Relaxed structures: Pm-3m YbIn(111) on P6/mmm TiB2(0001)

1 cell of YbIn(111) on 3 of TiB2(0001), with [1-10] along [1-100]; the film is strained by −0.9% and −0.9% in the plane and +0.4% along its normal. The learned potential PET-MAD placed the film on the substrate, for up to three pairs of terminations. DFT then relaxed up to 6 Å on each side of the interface, with the rest of the substrate held and the rest of the film rigid, and the same atoms of each slab alone.

The interface (24 B, 6 In, 12 Ti and 6 Yb atoms), relaxed in r2SCAN+rVV10:
48
Lattice="0 5.2419 0 -4.5396 -2.621 0 0 0 40.32" pbc="T T F"
B -1.516 0.871 7.365
B -3.028 1.745 7.365
B -0.001 1.745 7.365
B -3.029 3.492 7.365
B -0.003 3.492 7.365
B -1.514 4.366 7.365
Ti -3.028 -0.002 8.861
Ti -1.515 2.619 8.861
Ti -0.002 5.24 8.861
B -1.514 0.873 10.498
B -3.027 1.746 10.499
B 0 1.746 10.499
B -3.027 3.494 10.498
B 0 3.494 10.498
B -1.513 4.367 10.499
Ti -3.026 0 12.1
Ti 0 0 12.1
Ti -1.513 2.621 12.1
B -3.026 -1.747 13.709
B -1.513 -0.874 13.709
B -1.513 0.874 13.709
B -3.026 1.747 13.709
B 0 1.747 13.709
B 0 3.495 13.709
Ti -3.028 0 15.319
Ti -0.001 0 15.318
Ti -1.514 2.622 15.319
B -3.026 -1.745 16.942
B -1.515 -0.873 16.932
B -1.514 0.873 16.942
B -3.028 1.749 16.94
B -0.002 1.749 16.932
B -0.003 3.495 16.942
Ti -3.03 0.002 18.472
Ti -0.002 0.007 18.468
Ti -1.514 2.616 18.472
In -1.488 4.36 20.78
In -4.519 -0.889 20.896
Yb -3.001 1.735 21.768
Yb -1.495 4.361 23.941
In -3.009 1.743 25.056
Yb -4.522 -0.875 26.099
In -1.496 4.367 27.184
Yb -3.01 1.745 28.297
In -4.523 -0.874 29.476
Yb -1.498 4.366 30.551
In -3.008 1.748 31.633
Yb -4.526 -0.875 32.799

The strained slab of Pm-3m YbIn(111) alone (6 In and 6 Yb atoms), relaxed in r2SCAN+rVV10:
12
Lattice="0 5.2419 0 -4.5396 -2.621 0 0 0 25.6" pbc="T T F"
In -1.521 -0.868 6.835
Yb -3.036 1.749 7.77
In -0.017 1.737 8.623
Yb -1.525 -0.873 9.971
In -3.039 1.748 11.103
Yb -0.007 1.76 12.134
In -1.52 -0.861 13.219
Yb -3.034 1.759 14.331
In -0.008 1.761 15.511
Yb -1.522 -0.862 16.585
In -3.032 1.762 17.668
Yb -0.01 1.76 18.834

The interface (24 B, 6 In, 12 Ti and 6 Yb atoms), relaxed in r2SCAN+rVV10:
48
Lattice="0 5.2419 0 -4.5396 -2.621 0 0 0 38.4" pbc="T T F"
Ti -3.029 0 6.695
Ti -0.003 0 6.695
Ti -1.516 2.621 6.695
B -3.029 -1.748 8.267
B -1.516 -0.875 8.267
B -1.515 0.873 8.267
B -3.029 1.746 8.267
B -0.002 1.746 8.267
B -0.002 3.494 8.267
Ti -3.027 0 9.895
Ti -0.001 0 9.895
Ti -1.514 2.621 9.895
B -3.026 -1.747 11.489
B -1.513 -0.874 11.489
B -1.513 0.874 11.489
B -3.026 1.747 11.489
B 0 1.747 11.489
B 0 3.495 11.489
Ti -3.026 0 13.099
Ti 0 0 13.099
Ti -1.513 2.621 13.099
B -3.026 -1.746 14.702
B -4.539 -0.873 14.702
B -1.514 -0.873 14.702
B -4.539 0.873 14.702
B -1.514 0.873 14.701
B -3.026 1.747 14.701
Ti -3.027 -0.001 16.323
Ti 0 0.001 16.305
Ti -1.513 2.621 16.297
B -1.52 0.886 17.884
B -3.013 1.747 17.884
B -0.007 1.758 17.885
B -3.013 3.494 17.885
B -0.007 3.484 17.884
B -1.519 4.356 17.884
In -4.539 -2.62 19.737
Yb -1.512 2.622 19.981
In -3.034 -0.013 21.679
Yb -0.005 5.233 22.78
In -1.514 2.619 23.615
Yb -3.029 -0.005 24.907
In -0.003 5.237 25.992
Yb -1.517 2.614 27.105
In -3.03 -0.004 28.284
Yb -0.005 5.236 29.359
In -1.515 2.617 30.441
Yb -3.033 -0.006 31.607

The interface (24 B, 6 In, 12 Ti and 6 Yb atoms), relaxed in r2SCAN+rVV10:
48
Lattice="0 5.2419 0 -4.5396 -2.621 0 0 0 38.4" pbc="T T F"
Ti -3.029 0 6.812
Ti -0.003 0 6.812
Ti -1.516 2.621 6.812
B -3.029 -1.748 8.384
B -1.516 -0.875 8.384
B -1.515 0.873 8.384
B -3.029 1.746 8.384
B -0.002 1.746 8.384
B -0.002 3.494 8.384
Ti -3.027 0 10.013
Ti -0.001 0 10.013
Ti -1.514 2.621 10.013
B -3.026 -1.747 11.606
B -1.513 -0.874 11.606
B -1.513 0.874 11.606
B -3.026 1.747 11.606
B 0 1.747 11.606
B 0 3.495 11.606
Ti -3.026 0 13.216
Ti 0 0 13.216
Ti -1.513 2.621 13.216
B -3.027 -1.748 14.822
B -1.513 -0.873 14.822
B -1.513 0.873 14.822
B -3.027 1.748 14.822
B 0 1.747 14.822
B 0 3.495 14.822
Ti -3.027 -0.001 16.443
Ti 0 0.001 16.449
Ti -1.513 2.622 16.426
B -1.51 0.879 18.007
B -0.006 1.747 18.007
B -3.024 1.753 18.006
B -3.024 3.489 18.005
B -0.007 3.496 18.004
B -1.51 4.363 18.003
Yb -1.515 2.624 19.9
In -3.029 0.003 20.116
Yb -0.002 0.012 21.581
In -1.515 2.637 22.918
Yb -3.03 0.016 23.645
In -0.011 0.006 24.945
Yb -1.524 2.627 26.03
In -3.034 0.009 27.081
Yb -0.01 0.006 28.23
In -1.525 2.626 29.752
Yb -3.034 0.007 30.598
In -0.007 0.009 31.378

The strained slab of Pm-3m YbIn(111) alone (6 In and 6 Yb atoms), relaxed in r2SCAN+rVV10:
12
Lattice="0 5.2419 0 -4.5396 -2.621 0 0 0 25.6" pbc="T T F"
Yb -1.533 2.632 6.968
In -3.046 0.01 7.983
Yb -0.012 0.024 9.107
In -1.518 2.657 10.216
Yb -3.034 0.03 11.309
In -0.012 0.023 12.403
Yb -1.525 2.644 13.488
In -3.034 0.026 14.538
Yb -0.011 0.024 15.688
In -1.526 2.643 17.21
Yb -3.035 0.025 18.056
In -0.008 0.027 18.836
